Relaxed structures from a DFT study of CH3C(CH3)N adsorbed on Ni(111)

They can include metastable forms and reference structures, such as a clean host or a free molecule. Learned potentials proposed many of the starting structures, and made any amorphous part.

A slab (C3H6NNi64, net moment 38.9 μB), relaxed in rev-vdW-DF2 with the first 32 atoms held:
74
Lattice="9.8909 0 0 -4.9455 8.5658 0 0 0 22.5" pbc="T T F"
Ni 0 0 6
Ni 2.473 0 6
Ni 4.946 0 6
Ni 7.418 0 6
Ni -1.236 2.141 6
Ni 1.236 2.141 6
Ni 3.709 2.141 6
Ni 6.182 2.141 6
Ni -2.473 4.283 6
Ni 0 4.283 6
Ni 2.473 4.283 6
Ni 4.946 4.283 6
Ni -3.709 6.424 6
Ni -1.236 6.424 6
Ni 1.236 6.424 6
Ni 3.709 6.424 6
Ni 0 1.428 8.019
Ni 2.473 1.428 8.019
Ni 4.946 1.428 8.019
Ni 7.418 1.428 8.019
Ni -1.236 3.569 8.019
Ni 1.236 3.569 8.019
Ni 3.709 3.569 8.019
Ni 6.182 3.569 8.019
Ni -2.473 5.71 8.019
Ni 0 5.71 8.019
Ni 2.473 5.71 8.019
Ni 4.946 5.71 8.019
Ni -3.709 7.852 8.019
Ni -1.236 7.852 8.019
Ni 1.236 7.852 8.019
Ni 3.709 7.852 8.019
Ni 3.711 0.714 10.026
Ni 8.658 0.705 10.039
Ni 0.006 2.85 10.023
Ni 2.475 2.854 10.027
Ni 4.946 2.853 10.026
Ni 7.418 2.851 10.024
Ni -1.233 4.995 10.031
Ni 1.243 4.994 10.023
Ni 6.182 4.994 10.028
Ni -2.47 7.14 10.028
Ni 0.004 7.141 10.024
Ni 2.482 7.14 10.039
Ni 4.949 7.136 10.032
Ni 1.226 0.703 10.051
Ni 6.202 0.702 10.063
Ni 3.713 5.011 10.051
Ni 2.485 0 12.025
Ni 4.923 0.004 12.026
Ni 1.245 2.147 12.025
Ni 3.707 2.142 12.03
Ni -1.234 2.183 12.002
Ni 6.167 2.159 12.026
Ni -2.468 4.281 12.028
Ni 0.005 4.28 12.028
Ni 2.472 4.273 12.025
Ni 4.951 4.272 12.025
Ni -3.664 6.399 12.017
Ni -1.232 6.421 12.028
Ni 1.201 6.401 12.002
Ni 0.041 0.019 12.106
Ni 7.357 0.035 12.141
Ni 3.713 6.379 12.106
N 3.766 7.819 13.272
C 3.1 8.204 14.352
H -0.822 1.54 14.478
H 1.962 6.37 14.478
C 8.419 0.896 15.088
C 2.197 7.254 15.088
H 7.519 1.456 15.379
H 1.262 7.756 15.38
H 8.957 0.628 16.016
H 2.697 6.922 16.016

A slab (C3H6NNi64, net moment 39.1 μB), relaxed in rev-vdW-DF2 with the first 32 atoms held:
74
Lattice="9.8909 0 0 -4.9455 8.5658 0 0 0 22.5" pbc="T T F"
Ni 0 0 6
Ni 2.473 0 6
Ni 4.946 0 6
Ni 7.418 0 6
Ni -1.236 2.141 6
Ni 1.236 2.141 6
Ni 3.709 2.141 6
Ni 6.182 2.141 6
Ni -2.473 4.283 6
Ni 0 4.283 6
Ni 2.473 4.283 6
Ni 4.946 4.283 6
Ni -3.709 6.424 6
Ni -1.236 6.424 6
Ni 1.236 6.424 6
Ni 3.709 6.424 6
Ni 0 1.428 8.019
Ni 2.473 1.428 8.019
Ni 4.946 1.428 8.019
Ni 7.418 1.428 8.019
Ni -1.236 3.569 8.019
Ni 1.236 3.569 8.019
Ni 3.709 3.569 8.019
Ni 6.182 3.569 8.019
Ni -2.473 5.71 8.019
Ni 0 5.71 8.019
Ni 2.473 5.71 8.019
Ni 4.946 5.71 8.019
Ni -3.709 7.852 8.019
Ni -1.236 7.852 8.019
Ni 1.236 7.852 8.019
Ni 3.709 7.852 8.019
Ni 3.711 0.707 10.025
Ni 6.187 0.708 10.031
Ni 8.664 0.708 10.025
Ni 0.01 2.855 10.039
Ni 2.473 2.853 10.04
Ni 4.95 2.853 10.023
Ni 7.423 2.855 10.023
Ni 1.241 4.991 10.031
Ni 6.186 4.993 10.026
Ni -2.47 7.131 10.026
Ni 0.002 7.13 10.028
Ni 2.48 7.129 10.029
Ni 4.95 7.131 10.027
Ni 1.242 0.73 10.064
Ni -1.218 4.984 10.052
Ni 3.7 4.982 10.051
Ni 3.755 2.112 12.003
Ni 6.188 2.134 12.027
Ni 8.621 2.115 12.002
Ni 4.962 4.276 12.025
Ni 7.414 4.279 12.025
Ni -1.239 6.423 12.025
Ni 3.721 6.423 12.026
Ni 6.186 6.414 12.03
Ni 1.24 6.463 12.017
Ni -2.457 8.535 12.027
Ni 4.943 8.536 12.027
Ni 0.008 8.559 12.029
Ni 2.479 8.559 12.03
Ni 1.243 2.061 12.143
Ni -0.031 4.297 12.106
Ni 2.517 4.296 12.104
N 1.248 3.619 13.273
C 1.25 2.843 14.349
H -0.909 2.771 14.478
H 3.409 2.757 14.468
C -0.024 2.536 15.088
C 2.525 2.534 15.084
H -0.055 1.477 15.383
H 2.55 1.477 15.389
H -0.063 3.14 16.013
H 2.572 3.145 16.003

A slab (C3H6NNi64, net moment 38.9 μB), relaxed in rev-vdW-DF2 with the first 32 atoms held:
74
Lattice="9.8909 0 0 -4.9455 8.5658 0 0 0 22.5" pbc="T T F"
Ni 0 0 6
Ni 2.473 0 6
Ni 4.946 0 6
Ni 7.418 0 6
Ni -1.236 2.141 6
Ni 1.236 2.141 6
Ni 3.709 2.141 6
Ni 6.182 2.141 6
Ni -2.473 4.283 6
Ni 0 4.283 6
Ni 2.473 4.283 6
Ni 4.946 4.283 6
Ni -3.709 6.424 6
Ni -1.236 6.424 6
Ni 1.236 6.424 6
Ni 3.709 6.424 6
Ni 0 1.428 8.019
Ni 2.473 1.428 8.019
Ni 4.946 1.428 8.019
Ni 7.418 1.428 8.019
Ni -1.236 3.569 8.019
Ni 1.236 3.569 8.019
Ni 3.709 3.569 8.019
Ni 6.182 3.569 8.019
Ni -2.473 5.71 8.019
Ni 0 5.71 8.019
Ni 2.473 5.71 8.019
Ni 4.946 5.71 8.019
Ni -3.709 7.852 8.019
Ni -1.236 7.852 8.019
Ni 1.236 7.852 8.019
Ni 3.709 7.852 8.019
Ni 1.238 0.715 10.028
Ni 3.712 0.717 10.024
Ni 6.191 0.716 10.039
Ni 8.658 0.712 10.032
Ni 7.421 2.846 10.039
Ni 2.474 2.856 10.026
Ni -1.231 4.992 10.023
Ni 1.239 4.995 10.027
Ni 3.709 4.995 10.026
Ni 6.181 4.992 10.024
Ni -2.47 7.136 10.031
Ni 0.007 7.136 10.023
Ni 4.945 7.136 10.028
Ni -0.011 2.845 10.051
Ni 4.966 2.844 10.063
Ni 2.476 7.153 10.051
Ni 1.248 2.142 12.025
Ni 3.686 2.146 12.025
Ni -2.47 4.325 12.001
Ni 0.008 4.289 12.025
Ni 2.47 4.284 12.03
Ni 4.93 4.301 12.025
Ni -3.704 6.423 12.028
Ni -1.232 6.422 12.028
Ni 1.235 6.415 12.025
Ni 3.715 6.414 12.025
Ni -4.901 8.54 12.017
Ni -0.035 8.543 12.001
Ni -2.469 8.562 12.028
Ni -1.195 2.16 12.107
Ni 6.119 2.178 12.142
Ni 2.477 8.521 12.106
N 7.471 1.397 13.27
C 6.786 1.793 14.336
H -2.081 3.694 14.466
H 0.705 8.521 14.466
C 5.878 0.845 15.071
C 7.153 3.052 15.071
H 4.94 1.346 15.351
H 6.25 3.615 15.351
H 6.371 0.52 16.006
H 7.68 2.788 16.006

A slab (C3H6NNi64, net moment 39.3 μB), relaxed in rev-vdW-DF2 with the first 32 atoms held:
74
Lattice="9.8909 0 0 -4.9455 8.5658 0 0 0 22.5" pbc="T T F"
Ni 0 0 6
Ni 2.473 0 6
Ni 4.946 0 6
Ni 7.418 0 6
Ni -1.236 2.141 6
Ni 1.236 2.141 6
Ni 3.709 2.141 6
Ni 6.182 2.141 6
Ni -2.473 4.283 6
Ni 0 4.283 6
Ni 2.473 4.283 6
Ni 4.946 4.283 6
Ni -3.709 6.424 6
Ni -1.236 6.424 6
Ni 1.236 6.424 6
Ni 3.709 6.424 6
Ni 0 1.428 8.019
Ni 2.473 1.428 8.019
Ni 4.946 1.428 8.019
Ni 7.418 1.428 8.019
Ni -1.236 3.569 8.019
Ni 1.236 3.569 8.019
Ni 3.709 3.569 8.019
Ni 6.182 3.569 8.019
Ni -2.473 5.71 8.019
Ni 0 5.71 8.019
Ni 2.473 5.71 8.019
Ni 4.946 5.71 8.019
Ni -3.709 7.852 8.019
Ni -1.236 7.852 8.019
Ni 1.236 7.852 8.019
Ni 3.709 7.852 8.019
Ni 1.229 0.705 10.046
Ni 3.708 0.708 10.024
Ni 6.186 0.711 10.021
Ni 8.665 0.709 10.038
Ni 0.005 2.851 10.03
Ni 2.477 2.85 10.03
Ni 4.949 2.854 10.022
Ni 7.422 2.852 10.03
Ni -1.232 4.994 10.03
Ni 1.241 4.994 10.03
Ni 3.713 5.005 10.044
Ni 6.188 5.002 10.038
Ni -2.478 7.128 10.046
Ni 0.003 7.136 10.03
Ni 2.485 7.13 10.044
Ni 4.95 7.136 10.022
Ni 2.514 0.015 12.018
Ni 7.387 0.021 12.008
Ni -1.233 2.147 12.026
Ni 1.244 2.148 12.028
Ni 3.714 2.139 12.027
Ni 6.185 2.138 12.026
Ni 4.956 4.238 12.008
Ni -2.459 4.275 12.026
Ni 0.005 4.278 12.034
Ni 2.469 4.27 12.027
Ni -1.22 6.415 12.028
Ni 1.229 6.417 12.027
Ni 0.005 8.564 12.027
Ni -0.002 0.024 12.111
Ni -3.679 6.4 12.115
Ni 3.684 6.404 12.103
N 5.015 7.174 13.319
C 4.58 6.924 14.529
H 8.374 0.178 14.617
H 5.588 5.021 14.624
C 5.022 5.701 15.276
C 3.727 7.911 15.269
H 4.152 5.17 15.694
H 2.827 7.417 15.668
H 5.661 5.996 16.127
H 4.287 8.313 16.132

A slab (C3H6NNi64, net moment 39.3 μB), relaxed in rev-vdW-DF2 with the first 32 atoms held:
74
Lattice="9.8909 0 0 -4.9455 8.5658 0 0 0 22.5" pbc="T T F"
Ni 0 0 6
Ni 2.473 0 6
Ni 4.946 0 6
Ni 7.418 0 6
Ni -1.236 2.141 6
Ni 1.236 2.141 6
Ni 3.709 2.141 6
Ni 6.182 2.141 6
Ni -2.473 4.283 6
Ni 0 4.283 6
Ni 2.473 4.283 6
Ni 4.946 4.283 6
Ni -3.709 6.424 6
Ni -1.236 6.424 6
Ni 1.236 6.424 6
Ni 3.709 6.424 6
Ni 0 1.428 8.019
Ni 2.473 1.428 8.019
Ni 4.946 1.428 8.019
Ni 7.418 1.428 8.019
Ni -1.236 3.569 8.019
Ni 1.236 3.569 8.019
Ni 3.709 3.569 8.019
Ni 6.182 3.569 8.019
Ni -2.473 5.71 8.019
Ni 0 5.71 8.019
Ni 2.473 5.71 8.019
Ni 4.946 5.71 8.019
Ni -3.709 7.852 8.019
Ni -1.236 7.852 8.019
Ni 1.236 7.852 8.019
Ni 3.709 7.852 8.019
Ni 1.243 0.719 10.037
Ni 3.714 0.711 10.03
Ni 6.187 0.711 10.031
Ni 8.659 0.722 10.044
Ni 2.468 2.845 10.046
Ni 7.43 2.847 10.044
Ni 0.005 2.853 10.022
Ni 4.949 2.853 10.03
Ni -1.226 4.992 10.037
Ni 1.229 4.988 10.046
Ni 3.708 4.991 10.025
Ni 6.186 4.994 10.022
Ni -2.469 7.135 10.03
Ni 0.005 7.134 10.03
Ni 2.477 7.133 10.03
Ni 4.949 7.137 10.022
Ni 3.726 2.132 12.028
Ni 6.176 2.134 12.027
Ni 2.514 4.298 12.017
Ni 4.951 4.281 12.027
Ni 7.388 4.304 12.009
Ni -3.705 6.421 12.027
Ni -1.232 6.43 12.026
Ni 1.244 6.431 12.028
Ni 3.714 6.422 12.027
Ni 4.956 8.522 12.009
Ni -2.458 8.558 12.026
Ni 0.006 8.561 12.034
Ni 2.47 8.554 12.027
Ni 1.266 2.117 12.113
Ni 8.632 2.122 12.102
Ni -0.002 4.307 12.11
N 0.074 2.893 13.321
C -0.323 2.665 14.547
H 0.665 0.752 14.635
H -1.491 4.474 14.63
C 0.142 1.454 15.299
C -1.156 3.664 15.292
H 7.86 3.173 15.747
H 9.18 0.947 15.777
H 0.831 1.761 16.105
H -0.564 4.099 16.117
